Relaxed structures: amorphous Ti51Pb40Nb9 oxide

A learned potential made each cell by melting and quenching, and DFT then relaxed it at 0 K.

A cell of the glass, with its volume free (Nb4O63Pb15Ti19), relaxed in r2SCAN+rVV10:
101
Lattice="11.4632 0 0 0 11.4632 0 0 0 11.4632" pbc="T T T"
Pb 3.604 7.775 0.041
O 1.656 9.058 0.048
O 5.383 1.685 0.065
O 9.786 10.775 0.277
O 6.56 10.079 0.372
O 0.934 0.061 0.488
Pb 9.54 4.784 0.633
Ti 9.248 1.106 0.672
O 10.751 2.114 1.046
O 3.828 3.734 1.002
O 3.763 11.403 0.973
O 8.094 2.93 1.178
Ti 2.042 4.219 1.249
O 7.746 6.112 1.268
Ti 3.91 1.854 1.415
O 1.976 2.304 1.69
O 2.72 6.092 1.749
Pb 5.647 5.137 1.831
O 8.632 8.844 1.764
Pb 11.407 9.87 1.784
O 3.458 8.701 2.245
O 8.553 0.673 2.257
O 0.597 4.576 2.465
Ti 8.253 7.254 2.592
O 4.673 1.696 2.949
O 9.668 6.057 2.963
Ti 7.999 2.396 3.068
Ti 2.652 7.356 3.1
O 6.47 7.201 3.307
O 0.826 7.19 3.419
Pb 0.229 2.338 3.453
Pb 3.677 10.665 3.473
O 6.688 3.624 3.588
Pb 7.593 10.318 3.647
O 11.248 11.357 3.634
O 9.403 3.22 3.747
Ti 11.31 5.749 3.776
O 3.849 6.736 4.382
O 8.584 8.188 4.405
O 7.534 1.184 4.535
O 2.307 9.001 4.638
Ti 5.429 7.688 4.689
O 5.346 9.487 4.745
Pb 2.916 4.424 5.02
O 2.586 1.924 5.117
O 0.601 4.616 5.126
Pb 8.173 4.757 5.072
Pb 5.527 2.255 5.301
Ti 10.841 11.065 5.332
O 10.371 6.457 5.463
O 9.039 10.669 5.511
O 11.309 9.213 5.579
Ti 9.776 8.158 5.764
Ti 8.396 1.031 6.244
O 10.359 1.261 6.214
O 6.226 7.141 6.242
O 5.202 4.471 6.271
Nb 1.855 9.36 6.343
O 7.833 2.876 6.432
O 0.982 11.166 6.429
O 3.322 10.809 6.592
Nb 2.43 1.174 6.757
O 3.535 8.32 7.024
O 7.015 0.2 7.136
O 2.472 5.288 7.1
Pb 11.456 5.422 7.203
Ti 5.902 5.682 7.308
O 1.163 7.853 7.396
Pb 5.245 10.011 7.444
O 9.388 8.076 7.512
O 3.932 1.777 7.624
O 1.098 2.239 7.593
O 10.088 3.625 7.897
O 7.542 5.138 7.908
Nb 2.927 6.818 8.039
Ti 10.785 1.993 8.079
O 8.913 1.396 8.248
Ti 8.156 3.427 8.369
O 4.686 6.271 8.58
Pb 7.726 7.908 8.877
Ti 7.462 0.38 9.064
O 6.632 2.542 9.065
O 1.444 10.326 9.079
O 5.667 0.067 9.437
O 8.056 10.183 9.482
Pb 4.057 2.932 9.586
Pb 0.192 8.412 9.582
O 2.142 6.954 9.708
O 11.156 1.678 9.869
O 8.559 3.761 10.148
O 2.49 1.299 10.418
O 3.996 9.951 10.378
O 9.008 8.074 10.704
Nb 2.249 10.764 10.691
O 7.954 1.047 10.802
Ti 6.993 2.928 10.96
O 1.251 3.813 11.16
O 6.049 4.357 11.177
Ti 5.277 11.176 11.213
Ti 0.808 1.918 11.299
Ti 8.394 9.577 11.447

A cell of the glass, with its volume free (Nb4O63Pb15Ti19), relaxed in r2SCAN+rVV10:
101
Lattice="11.415 0 0 0 11.415 0 0 0 11.415" pbc="T T T"
O 9.69 5.631 0.144
Ti 7.901 5.696 0.055
O 5.153 8.109 0.069
Nb 9.022 10.814 0.198
Ti 7.04 8.515 0.289
O 3.871 10.533 0.398
O 5.624 4.773 0.608
Pb 2.217 0.815 0.723
O 8.3 1.111 0.799
Ti 11.31 4.641 0.845
O 1.623 3.76 0.876
O 8.847 9.076 0.958
O 10.387 3.077 1.288
O 7.961 4.138 1.292
Pb 3.422 5.759 1.277
O 7.357 6.864 1.376
Ti 4.426 9.148 1.407
O 10.454 11.064 1.467
Pb 0.685 9.089 1.576
O 2.891 8.217 1.87
O 6.238 9.505 1.886
Pb 5.671 0.657 2.126
Nb 8.771 2.483 2.078
O 0.233 5.807 2.226
Ti 6.315 4.207 2.384
O 1.318 11.056 2.621
O 6.86 2.524 2.819
O 4.519 4.356 2.931
Pb 9.093 7.422 2.891
O 3.518 1.014 3.146
Ti 10.89 0.222 3.256
O 9.16 1.009 3.32
O 4.114 9.913 3.453
O 5.133 7.69 3.612
O 7.017 5.071 3.789
O 9.32 3.543 3.868
O 2.568 6.374 3.855
O 7.989 8.967 3.939
Ti 6.269 9.333 3.893
O 0.266 1.751 3.98
Ti 0.817 5.934 3.962
Ti 3.331 8.1 4.043
Ti 2.664 10.989 3.961
O 6.424 11.192 3.997
Pb 2.97 2.976 4.133
O 1.852 9.201 4.232
O 10.611 10.411 4.484
O 0.626 4.372 4.821
O 11.254 7.091 4.948
Pb 5.027 5.494 5.005
Ti 10.672 2.801 5.103
Ti 8.365 4.596 5.172
O 8.671 6.376 5.159
Pb 8.325 11.219 5.311
O 4.896 3.013 5.383
O 2.256 0.135 5.724
O 3.622 8.025 5.936
O 6.221 9.279 5.879
O 9.621 1.736 6.061
Pb 0.457 9.335 6.135
O 9.907 4.403 6.217
O 2.74 4.956 6.288
Ti 10.053 6.57 6.429
O 7.129 4.313 6.581
O 0.666 2.602 6.782
Ti 1.13 4.469 6.834
Ti 5.092 8.454 6.93
O 9.853 8.253 7.011
Ti 5.034 2.657 7.121
Ti 1.91 0.892 7.365
O 0.185 6.002 7.464
O 6.169 1.395 7.617
O 3.386 1.947 7.568
O 6.057 6.917 7.62
O 0.067 0.222 7.821
O 8.716 6.167 8
Ti 7.073 5.411 8.056
Pb 10.245 2.052 8.255
O 5.133 4.219 8.35
Pb 3.423 5.971 8.297
Pb 7.956 8.605 8.365
O 4.834 9.447 8.381
O 1.882 4.256 8.542
O 2.309 11.086 8.739
O 0.592 8.915 8.95
Ti 0.467 10.585 9.415
Pb 5.439 0.358 9.516
Pb 10.787 6.81 9.554
O 0.966 2.076 9.913
O 7.089 4.87 9.865
Pb 3.126 9.115 9.886
O 10.025 10.861 10.046
Nb 1.975 3.551 10.329
Nb 5.281 3.839 10.377
O 3.55 5.068 10.413
O 7.754 7.403 10.367
O 6.22 2.316 10.555
O 3.681 2.596 10.558
O 0.572 5.111 10.577
O 7.285 10.205 10.75
O 1.197 10.387 11.151

A cell of the glass, with its volume free (Nb2O60Pb15Ti20), relaxed in r2SCAN+rVV10:
97
Lattice="11.2503 0 0 0 11.2503 0 0 0 11.2503" pbc="T T T"
O 9.195 3.132 0.006
O 3.275 7.544 0.003
O 2.172 5.019 0.073
O 8.367 10.5 0.123
O 2.695 1.16 0.158
Ti 2.393 3.084 0.209
Ti 8.56 1.364 0.329
O 5.182 9.993 0.455
O 0.151 9.884 0.578
O 4.1 3.345 0.748
Ti 6.904 9.378 1
Pb 5.199 1.245 1.057
Ti 8.06 4.042 1.224
O 1.241 3.02 1.585
O 8.743 8.613 1.601
Ti 9.956 10.151 1.556
O 9.71 0.697 1.728
O 7.602 2.358 1.795
O 6.352 4.822 1.973
O 6.104 7.939 2.019
Pb 0.99 5.176 2.123
O 9.305 4.989 2.162
O 6.825 10.544 2.568
Pb 1.654 0.716 2.695
Ti 6.138 6.375 2.869
Pb 3.627 8.942 2.979
O 4.18 0.123 3.076
O 10.513 9.731 3.331
O 7.705 6.439 3.831
O 4.663 6.27 3.912
O 2.466 4.5 4.011
Pb 8.42 8.81 3.97
O 1.821 9.952 4.03
Ti 5.714 10.965 4.013
Pb 8.52 1.519 4.103
Nb 9.447 5.428 4.137
O 10.435 7.001 4.127
O 10.888 4.11 4.24
Pb 5.444 3.503 4.332
O 6.208 1.464 4.449
O 7.942 3.821 4.434
O 2.013 7.356 4.399
Ti 0.567 8.729 4.398
O 1.493 1.913 4.595
O 4.961 9.402 4.751
Ti 2.958 5.985 5.034
Ti 1.157 3.552 5.124
O 7.385 10.677 5.379
O 9.169 5.389 6.064
Pb 6.559 6.793 6.074
O 0.208 9.075 6.078
O 1.727 5.219 6.307
Pb 0.013 0.279 6.434
O 8.86 2.245 6.448
Ti 8.114 3.813 6.363
O 8.722 8.428 6.393
O 4.162 6.384 6.492
O 6.219 4.224 6.553
Pb 3.879 8.863 6.924
Ti 7.842 9.888 6.917
O 0.761 2.987 6.95
O 6.202 8.809 7.149
O 3.583 3.557 7.168
Pb 10.444 7.283 7.396
O 9.337 10.883 7.639
Ti 4.642 4.876 7.808
Ti 1.879 4.104 7.878
O 8.35 4.052 8.344
O 1.091 0.222 8.384
O 5.864 6.372 8.512
Pb 6.205 1.785 8.564
O 4.118 0.68 8.8
O 8.198 6.893 8.83
O 3.216 5.416 8.912
O 1.606 7.876 8.93
O 7.491 9.881 8.907
O 0.641 5.161 8.961
Ti 6.585 8.149 9.023
Pb 10.289 2.954 9.105
O 5.659 4.007 9.207
Ti 7.295 5.237 9.187
O 4.749 8.676 9.162
Nb 2.46 0.755 9.515
O 2.002 2.725 9.506
O 10.317 9.029 9.507
Ti 9.173 10.504 9.466
Ti 1.753 6.266 9.91
O 9.708 0.901 10.034
Ti 0.762 8.865 10.294
O 2.381 10.061 10.287
O 6.94 1.423 10.614
Ti 3.909 9.071 10.693
O 6.938 8.121 10.813
O 7.563 5.174 10.968
O 0.531 7.239 11.104
Pb 4.723 5.375 11.229
Pb 9.218 7.062 11.179

A cell of the glass, with its volume free (Nb4O63Pb15Ti19), relaxed in r2SCAN+rVV10:
101
Lattice="11.3235 0 0 0 11.3235 0 0 0 11.3235" pbc="T T T"
O 1.05 6.543 0.071
Ti 4.728 3.016 0.193
Ti 11.213 10.837 0.252
Pb 1.351 2.683 0.431
O 3.56 1.66 0.505
O 8.316 9.347 0.457
O 3.045 9.431 0.52
Pb 8.264 0.627 0.623
Ti 10.705 6.275 0.827
O 11.071 9.121 0.934
O 10.385 4.566 1.074
Pb 5.642 8.824 1.148
O 3.371 6.518 1.176
Ti 2.961 11.163 1.193
O 5.173 4.412 1.448
O 10.478 0.532 1.511
O 5.958 2.126 1.677
Ti 9.371 8.704 1.927
Pb 1.795 8.287 1.969
O 4.622 10.865 2.071
O 10.206 7.09 2.414
O 1.764 10.864 2.445
O 7.174 10.969 2.547
Ti 3.836 5.552 2.598
O 2.756 3.981 2.818
Nb 6.196 3.684 2.93
O 7.853 4.484 2.865
O 7.695 8.435 2.919
Ti 5.682 0.634 3.077
Pb 9.874 3.349 3.202
O 5.496 6.249 3.303
O 9.738 9.718 3.377
O 3.869 1.399 3.656
Pb 11.242 0.166 3.861
O 3.019 6.609 3.888
O 6.699 2.165 3.99
Ti 7.83 10.053 4.109
O 4.823 4.001 4.279
Pb 7.666 6.627 4.255
Nb 3 2.847 4.387
O 10.801 4.96 4.478
O 8.825 0.217 4.75
O 1.138 2.596 4.719
O 4.988 8.621 4.723
O 6.254 11.204 4.832
Pb 0.226 7.503 4.926
Ti 4.508 6.986 4.955
O 8.824 2.847 5.346
Ti 7.737 1.432 5.518
Ti 0.577 4.236 5.693
O 2.508 4.504 5.728
O 7.652 8.952 5.664
O 0.691 9.973 5.656
O 5.77 5.817 5.911
Pb 4.445 10.402 6.041
O 3.949 2.462 6.107
Ti 5.076 4.043 6.292
O 9.837 7.483 6.304
O 0.791 5.992 6.643
O 3.499 7.149 6.673
O 6.48 3.091 6.904
Pb 8.709 4.522 6.889
O 10.927 3.52 7.033
Ti 8.69 8.564 7.126
O 7.879 0.806 7.274
Ti 2.627 5.697 7.253
O 9.831 10.02 7.419
Nb 0.546 10.622 7.383
O 2.094 0.289 7.575
O 4.168 4.652 7.762
O 5.32 9.301 7.954
O 10.661 0.953 8.077
O 5.378 0.759 8.228
Pb 3.321 2.039 8.367
Pb 5.604 6.957 8.404
O 8.339 7.286 8.476
O 0.947 9.223 8.48
Ti 6.814 2.09 8.597
O 8.426 3.046 8.625
Ti 9.076 11.3 8.618
Pb 11.151 6.79 8.718
O 7.883 9.665 8.904
Nb 10.754 2.823 8.975
O 1.915 5.703 8.976
Ti 6.157 10.575 9.053
O 10.283 4.714 9.307
O 1.185 2.8 9.474
Pb 3.153 9.466 9.505
O 7.543 0.681 9.669
O 3.801 7.252 9.932
O 5.851 2.862 10.055
Ti 8.166 8.144 10.233
O 9.968 10.898 10.227
O 10.006 2.351 10.611
O 6.613 7.506 10.582
O 5.424 10.289 10.606
Ti 2.771 5.98 10.678
Pb 8.586 4.303 10.784
O 3.367 4.214 10.915
O 1.509 0.249 11.132
O 9.387 6.901 11.059

A cell of the glass, with its volume free (Nb4O63Pb15Ti19), relaxed in r2SCAN+rVV10:
101
Lattice="11.3889 0 0 0 11.3889 0 0 0 11.3889" pbc="T T T"
Ti 5.634 0.511 0.088
Pb 2.21 8.018 0.405
Pb 7.553 3.438 0.495
Ti 10.37 6.964 0.466
O 2.771 3.67 0.635
O 6.914 10.615 0.681
Pb 10.602 0.944 1.012
O 3.795 6.499 1.106
O 0.557 6.577 1.408
Pb 0.599 4.064 1.461
O 9.528 8.073 1.6
O 5.973 1.811 1.709
O 4.598 11.007 1.656
O 6.126 8.266 1.911
Ti 6.007 10.088 2.34
O 0.743 1.908 2.414
O 8.574 2.339 2.446
Pb 3.566 1.564 2.562
O 2.227 8.039 2.922
O 9.389 5.035 2.957
Pb 11.202 9.505 3.094
Ti 6.883 1.674 3.281
Pb 4.464 7.143 3.254
O 1.579 4.89 3.388
Ti 1.099 6.719 3.392
Pb 8.512 7.28 3.445
O 7.243 11.204 3.356
O 2.054 0.06 3.782
O 10.53 0.332 3.898
O 6.858 3.674 3.914
O 10.897 7.303 3.888
O 4.992 9.599 3.937
Nb 8.963 3.61 3.993
Ti 0.515 1.643 4.191
O 9.091 9.425 4.172
O 5.305 1.648 4.422
O 10.745 2.993 4.513
O 4.123 4.623 4.571
Ti 8.944 11.218 4.631
O 8.283 1.605 4.847
O 2.034 2.728 4.86
Ti 2.416 4.599 5.052
O 1.839 6.535 5.28
O 0.674 9.539 5.282
Ti 5.669 3.796 5.361
Ti 2.086 10.79 5.389
O 5.802 7.679 5.583
Ti 4.908 9.283 5.713
O 8.757 4.192 5.794
O 3.058 9.146 5.91
O 0.928 0.802 6.124
O 3.412 0.476 6.273
Ti 5.191 1.124 6.289
Ti 1.253 8.092 6.342
O 5.956 10.737 6.297
O 6.12 5.191 6.363
O 9.362 10.995 6.418
Pb 10.828 5.149 6.497
O 6.472 2.546 6.574
O 4.142 2.825 6.594
O 10.839 7.711 6.642
Pb 8.685 8.81 6.749
Ti 2.413 2.199 6.76
O 1.995 4.186 6.945
Pb 8.623 2.164 7.089
Ti 5.663 6.777 7.192
O 4.028 6.15 7.721
O 5.105 8.755 7.771
O 10.515 3.406 8.031
O 1.266 6.641 7.969
O 1.102 9.165 7.988
Pb 11.221 11.197 7.989
O 5.342 0.879 8.199
O 7.096 6.809 8.337
O 2.094 1.789 8.527
Ti 2.584 5.459 8.495
Nb 5.71 10.406 8.54
O 10.043 6.167 8.631
Ti 11.223 7.88 8.674
O 9.902 9.137 8.658
Pb 5.706 3.204 8.947
O 7.468 10.136 8.892
Ti 8.398 6.106 9.422
O 3.427 3.985 9.509
O 8.179 4.317 9.456
Nb 10.391 3.896 9.818
O 0.827 3.938 10.116
O 2.726 6.299 10.201
O 5.02 10.452 10.246
Nb 2.4 2.341 10.369
O 6.694 1.684 10.59
O 11.265 7.91 10.569
O 8.216 7.391 10.787
Pb 8.739 9.698 10.777
O 3.94 1.472 10.916
O 9.81 2.474 10.853
O 5.543 5.083 10.995
O 1.071 1.35 11.143
Pb 5.816 7.562 11.128
Ti 3.748 5.085 11.247
O 9.87 5.329 11.16

A cell of the glass, with its volume free (Nb2O61Pb16Ti20), relaxed in r2SCAN+rVV10:
99
Lattice="11.3412 0 0 0 11.3412 0 0 0 11.3412" pbc="T T T"
O 6.624 2.725 0.054
Pb 8.679 1.323 0.203
O 10.519 5.918 0.178
O 4.349 1.016 0.323
O 1.888 5.335 0.432
Ti 5.084 7.474 0.541
O 1.242 0.748 0.636
Pb 9.745 8.237 1.041
O 0.154 3.327 1.094
O 0.825 9.072 1.089
O 9.93 10.903 1.249
Ti 5.263 2.519 1.278
O 3.939 3.688 1.302
Ti 0.315 5.267 1.334
O 3.485 8.033 1.356
O 6.294 7.414 1.778
Ti 0.315 10.785 1.849
O 7.965 9.368 2.276
Pb 5.368 10.393 2.263
O 0.993 6.841 2.418
O 8.423 1.336 2.542
Ti 2.092 8.298 2.49
O 6.367 3.33 2.74
O 5.216 1.219 2.759
Pb 1.522 2.667 2.86
O 1.933 10.116 3.014
O 0.132 0.771 3.148
O 8.454 6.492 3.135
Ti 8.861 10.846 3.096
O 11.105 4.891 3.219
Pb 4.606 5.273 3.201
O 10.46 9.646 3.243
Ti 7.478 7.931 3.39
Ti 6.868 1.671 3.579
Pb 8.801 4.368 3.66
O 7.061 11.105 3.857
O 2.425 4.894 3.952
Ti 0.922 5.882 4.249
O 2.931 7.742 4.159
O 4.286 10.224 4.315
O 5.892 7.851 4.402
O 0.007 2.695 4.804
O 8.528 8.696 4.849
Ti 2.359 10.552 4.827
O 9.49 0.101 4.884
O 0.019 7.53 4.871
Ti 11.199 0.79 5.04
Ti 10.412 8.981 5.045
O 2.055 0.922 5.143
Pb 4.07 2.319 5.135
Ti 4.28 8.548 5.134
O 6.712 2.184 5.355
O 4.967 4.446 5.366
O 0.521 10.312 5.354
O 7.835 4.788 5.753
O 0.601 5.179 5.972
O 2.965 9.597 6.294
Ti 0.423 3.452 6.423
Pb 7.751 10.915 6.537
Nb 6.531 3.813 6.616
Pb 7.098 7.108 6.611
O 4.822 7.846 6.798
O 11.166 1.196 6.939
Pb 3.567 5.707 6.996
O 10.173 9.336 7.033
O 4.7 2.5 7.302
O 2.06 3.198 7.302
O 10.346 3.55 7.536
O 5.782 5.306 7.71
Pb 0.787 10.563 7.919
O 7.789 9.018 8.072
O 7.304 3.194 8.197
O 8.712 0.8 8.414
O 9.402 6.59 8.373
Ti 10.146 1.834 8.462
Ti 3.312 2.592 8.525
Pb 4.002 9.314 8.452
O 5.838 10.466 8.529
Nb 9.584 8.38 8.652
O 3.153 0.828 8.983
Pb 11.102 5.206 9.187
O 2.806 5.522 9.247
Pb 6.077 1.339 9.363
O 11.263 8.725 9.458
O 0.014 0.889 9.584
O 4.469 3.472 9.74
Ti 6.988 9.613 9.827
Pb 6.641 4.7 9.908
O 10.345 3.1 10.01
O 2.026 2.883 10.281
O 8.655 8.755 10.344
O 5.668 8.481 10.452
Pb 1.768 8.036 10.625
Ti 3.285 4.687 10.731
O 2.854 10.114 10.72
Ti 2.841 0.499 10.85
Ti 0.445 2.27 10.891
O 7.159 11.044 10.899
O 4.758 5.831 11.205
